Relaxed structures from a DFT study of CF3COOH adsorbed on TiN(111), with a full layer of O in the places of the next N

They can include metastable forms and reference structures, such as a clean host or a free molecule. Learned potentials proposed many of the starting structures, and made any amorphous part.

A slab (C2F3HN36O26Ti48), relaxed in vdW-DF2 with the first 48 atoms held:
116
Lattice="10.6041 0 0 -5.3021 9.1834 0 0 0 30.744" pbc="T T F"
O 1.768 0 5.124
O 7.069 0 5.124
O -0.883 1.531 5.124
O 4.418 1.531 5.124
O 1.768 3.061 5.124
O 7.069 3.061 5.124
O -0.883 4.592 5.124
O 4.418 4.592 5.124
O -3.535 6.122 5.124
O 1.768 6.122 5.124
O -0.883 7.653 5.124
O 4.418 7.653 5.124
Ti 3.534 0 6.098
Ti 8.837 0 6.098
Ti 0.883 1.531 6.098
Ti 6.186 1.531 6.098
Ti -1.768 3.061 6.098
Ti 3.534 3.061 6.098
Ti 0.883 4.592 6.098
Ti 6.186 4.592 6.098
Ti -1.768 6.122 6.098
Ti 3.534 6.122 6.098
Ti -4.418 7.653 6.098
Ti 0.883 7.653 6.098
N 0 0 7.348
N 5.302 0 7.348
N 2.651 1.531 7.348
N 7.953 1.531 7.348
N 0 3.061 7.348
N 5.302 3.061 7.348
N -2.651 4.592 7.348
N 2.651 4.592 7.348
N 0 6.122 7.348
N 5.302 6.122 7.348
N -2.651 7.653 7.348
N 2.651 7.653 7.348
Ti 1.768 0 8.597
Ti 7.069 0 8.597
Ti -0.883 1.531 8.597
Ti 4.418 1.531 8.597
Ti 1.768 3.061 8.597
Ti 7.069 3.061 8.597
Ti -0.883 4.592 8.597
Ti 4.418 4.592 8.597
Ti -3.535 6.122 8.597
Ti 1.768 6.122 8.597
Ti -0.883 7.653 8.597
Ti 4.418 7.653 8.597
N 0.884 1.532 9.831
N 6.187 1.532 9.832
N -1.767 6.123 9.832
N 3.536 6.124 9.832
N 3.536 0.001 9.851
N 8.839 0.002 9.852
N -1.767 3.063 9.853
N 3.535 3.063 9.852
N 0.885 4.593 9.853
N 6.186 4.592 9.853
N -4.418 7.655 9.852
N 0.885 7.654 9.852
Ti 0.02 0.03 11.093
Ti 5.319 0.029 11.091
Ti 2.622 1.533 11.087
Ti 7.925 1.533 11.089
Ti 0.017 3.037 11.086
Ti 5.318 3.036 11.09
Ti -2.635 4.622 11.094
Ti 2.67 4.623 11.09
Ti -0.031 6.126 11.089
Ti 5.274 6.127 11.087
Ti -2.634 7.628 11.088
Ti 2.671 7.63 11.089
N 1.761 0.014 12.348
N 4.434 1.535 12.35
N -0.889 4.603 12.35
N 1.782 6.123 12.35
N 7.064 0.013 12.351
N -0.87 1.532 12.352
N 1.762 3.053 12.351
N 7.064 3.052 12.354
N 4.413 4.606 12.351
N -3.518 6.125 12.353
N -0.891 7.642 12.353
N 4.412 7.644 12.353
Ti 3.541 0.012 13.549
Ti 8.843 0.008 13.574
Ti -1.765 3.073 13.571
Ti 3.537 3.066 13.574
Ti 0.887 4.6 13.572
Ti 6.192 4.601 13.569
Ti -4.416 7.661 13.559
Ti 0.888 7.663 13.567
Ti 0.886 1.54 13.789
Ti 6.192 1.544 13.79
Ti -1.764 6.137 13.795
Ti 3.54 6.131 13.796
O 0.013 0.017 14.572
O 5.313 0.013 14.568
O 2.635 1.532 14.565
O 7.94 1.531 14.569
O 0.008 3.051 14.567
O 5.307 3.053 14.564
O -2.643 4.611 14.569
O 2.66 4.607 14.566
O -0.01 6.12 14.554
O 5.289 6.125 14.571
O -2.646 7.646 14.588
O 2.659 7.642 14.567
H -2.477 8.413 16.986
F 5.583 1.545 17.261
O -0.407 7.289 17.284
O -1.825 9.087 17.268
C -0.628 8.467 17.41
F 1.7 9.047 17.429
C 5.778 0.311 17.816
F 5.783 0.456 19.178

A slab (C2F3HN36O26Ti48), relaxed in rev-vdW-DF2 with the first 48 atoms held:
116
Lattice="10.362 0 0 -5.181 8.9737 0 0 0 30.042" pbc="T T F"
O 1.727 0 5.007
O 6.908 0 5.007
O -0.863 1.496 5.007
O 4.317 1.496 5.007
O 1.727 2.991 5.007
O 6.908 2.991 5.007
O -0.863 4.487 5.007
O 4.317 4.487 5.007
O -3.454 5.982 5.007
O 1.727 5.982 5.007
O -0.863 7.479 5.007
O 4.317 7.479 5.007
Ti 3.454 0 5.958
Ti 8.635 0 5.958
Ti 0.863 1.496 5.958
Ti 6.045 1.496 5.958
Ti -1.727 2.991 5.958
Ti 3.454 2.991 5.958
Ti 0.863 4.487 5.958
Ti 6.045 4.487 5.958
Ti -1.727 5.982 5.958
Ti 3.454 5.982 5.958
Ti -4.317 7.479 5.958
Ti 0.863 7.479 5.958
N 0 0 7.18
N 5.181 0 7.18
N 2.591 1.496 7.18
N 7.772 1.496 7.18
N 0 2.991 7.18
N 5.181 2.991 7.18
N -2.591 4.487 7.18
N 2.591 4.487 7.18
N 0 5.982 7.18
N 5.181 5.982 7.18
N -2.591 7.479 7.18
N 2.591 7.479 7.18
Ti 1.727 0 8.401
Ti 6.908 0 8.401
Ti -0.863 1.496 8.401
Ti 4.317 1.496 8.401
Ti 1.727 2.991 8.401
Ti 6.908 2.991 8.401
Ti -0.863 4.487 8.401
Ti 4.317 4.487 8.401
Ti -3.454 5.982 8.401
Ti 1.727 5.982 8.401
Ti -0.863 7.479 8.401
Ti 4.317 7.479 8.401
N 8.64 0.002 9.627
N 0.862 1.491 9.628
N 6.045 1.495 9.63
N -1.719 2.979 9.61
N 3.463 3.005 9.611
N 0.867 4.488 9.63
N 6.045 4.494 9.627
N -1.73 5.988 9.628
N 3.461 5.986 9.627
N -4.32 7.485 9.62
N 0.85 7.478 9.611
N -1.733 8.969 9.629
Ti 2.611 1.531 10.79
Ti -0.009 2.98 10.849
Ti 5.181 3.014 10.849
Ti -2.569 4.453 10.797
Ti 2.619 4.493 10.844
Ti -0.013 5.995 10.85
Ti 2.554 7.481 10.791
Ti -0.015 8.957 10.841
Ti 7.789 1.5 10.854
Ti 5.213 6.023 10.889
Ti -2.639 7.475 10.884
Ti -5.162 8.947 10.902
N 1.756 0.046 12.034
N -3.426 5.941 12.028
N 4.265 7.479 12.032
N -0.856 1.487 12.074
N 4.317 1.509 12.071
N 1.736 2.995 12.075
N 6.916 2.991 12.08
N -0.863 4.482 12.081
N 4.309 4.486 12.066
N 1.718 5.99 12.075
N -0.854 7.487 12.065
N 1.721 8.97 12.079
Ti 3.411 0.008 13.228
Ti 0.883 1.462 13.248
Ti 6.026 4.526 13.195
Ti -1.746 6.027 13.199
Ti 3.48 6.028 13.227
Ti -1.679 2.928 13.3
Ti 3.486 8.947 13.251
Ti 6.057 1.507 13.371
Ti 3.449 2.99 13.388
Ti 0.86 4.5 13.376
Ti 0.884 7.497 13.385
O 5.185 0.003 14.245
O 2.585 4.481 14.247
O 0.002 5.986 14.249
O 2.597 1.496 14.263
O 7.758 1.496 14.257
O 0.01 3.007 14.255
O 5.176 2.988 14.252
O 2.593 7.472 14.265
O -0.004 0.012 14.424
O -2.596 4.5 14.377
O 5.188 5.985 14.369
O -2.59 7.476 14.372
Ti -4.31 7.471 14.965
H -2.694 4.666 15.362
O 7.323 5.261 16.91
O -4.172 7.227 16.863
C -3.585 6.216 17.446
C -3.633 6.325 18.998
F 5.447 6.384 19.414
F -3.002 7.45 19.397
F -3.042 5.274 19.576

A slab (C2F3HN36O26Ti48), relaxed in vdW-DF2 with the first 48 atoms held:
116
Lattice="10.6041 0 0 -5.3021 9.1834 0 0 0 30.744" pbc="T T F"
O 1.768 0 5.124
O 7.069 0 5.124
O -0.883 1.531 5.124
O 4.418 1.531 5.124
O 1.768 3.061 5.124
O 7.069 3.061 5.124
O -0.883 4.592 5.124
O 4.418 4.592 5.124
O -3.535 6.122 5.124
O 1.768 6.122 5.124
O -0.883 7.653 5.124
O 4.418 7.653 5.124
Ti 3.534 0 6.098
Ti 8.837 0 6.098
Ti 0.883 1.531 6.098
Ti 6.186 1.531 6.098
Ti -1.768 3.061 6.098
Ti 3.534 3.061 6.098
Ti 0.883 4.592 6.098
Ti 6.186 4.592 6.098
Ti -1.768 6.122 6.098
Ti 3.534 6.122 6.098
Ti -4.418 7.653 6.098
Ti 0.883 7.653 6.098
N 0 0 7.348
N 5.302 0 7.348
N 2.651 1.531 7.348
N 7.953 1.531 7.348
N 0 3.061 7.348
N 5.302 3.061 7.348
N -2.651 4.592 7.348
N 2.651 4.592 7.348
N 0 6.122 7.348
N 5.302 6.122 7.348
N -2.651 7.653 7.348
N 2.651 7.653 7.348
Ti 1.768 0 8.597
Ti 7.069 0 8.597
Ti -0.883 1.531 8.597
Ti 4.418 1.531 8.597
Ti 1.768 3.061 8.597
Ti 7.069 3.061 8.597
Ti -0.883 4.592 8.597
Ti 4.418 4.592 8.597
Ti -3.535 6.122 8.597
Ti 1.768 6.122 8.597
Ti -0.883 7.653 8.597
Ti 4.418 7.653 8.597
N -1.759 3.049 9.833
N 3.544 3.075 9.832
N -4.423 7.662 9.841
N 0.87 7.653 9.833
N 8.839 0.002 9.851
N 0.883 1.528 9.852
N 6.186 1.528 9.857
N 0.888 4.592 9.857
N 6.187 4.597 9.853
N -1.77 6.126 9.853
N 3.54 6.126 9.852
N -1.773 9.18 9.854
Ti 2.679 1.576 11.038
Ti -2.625 4.547 11.046
Ti 2.603 7.653 11.04
Ti 7.972 1.535 11.106
Ti -0.01 3.048 11.101
Ti 5.295 3.087 11.104
Ti 2.692 4.596 11.099
Ti -0.013 6.142 11.106
Ti 5.347 6.179 11.15
Ti -2.719 7.647 11.146
Ti -0.021 9.154 11.095
Ti -5.278 9.148 11.175
N 1.807 0.061 12.298
N 4.414 1.545 12.349
N 4.413 4.593 12.346
N -3.498 6.064 12.297
N -0.879 7.66 12.344
N 4.348 7.653 12.297
N -0.876 1.521 12.354
N 1.782 3.064 12.353
N 7.08 3.062 12.361
N -0.887 4.585 12.362
N 1.759 6.133 12.352
N 1.759 9.174 12.359
Ti 6.16 4.645 13.499
Ti -1.796 6.18 13.501
Ti 3.577 6.172 13.526
Ti -1.822 9.18 13.526
Ti 0.895 1.482 13.554
Ti -1.705 2.977 13.631
Ti 3.584 9.156 13.559
Ti 6.201 1.546 13.677
Ti 0.877 4.607 13.684
Ti 3.518 3.049 13.766
Ti 0.917 7.678 13.761
O 2.662 1.533 14.581
O 7.935 1.532 14.565
O 0.014 3.083 14.564
O 5.287 3.054 14.561
O 2.648 4.579 14.556
O 0.012 6.134 14.557
O 2.65 7.645 14.583
O 0.01 9.182 14.554
O -2.65 4.595 14.696
O 5.321 6.149 14.686
O -2.677 7.654 14.686
O -5.292 9.172 14.743
Ti -4.41 7.645 15.335
H -2.724 4.723 15.672
O -3.143 5.461 17.332
O -4.285 7.431 17.262
C -3.694 6.416 17.866
C -3.759 6.539 19.424
F 5.542 6.588 19.838
F -3.137 7.688 19.829
F -3.156 5.489 20.028
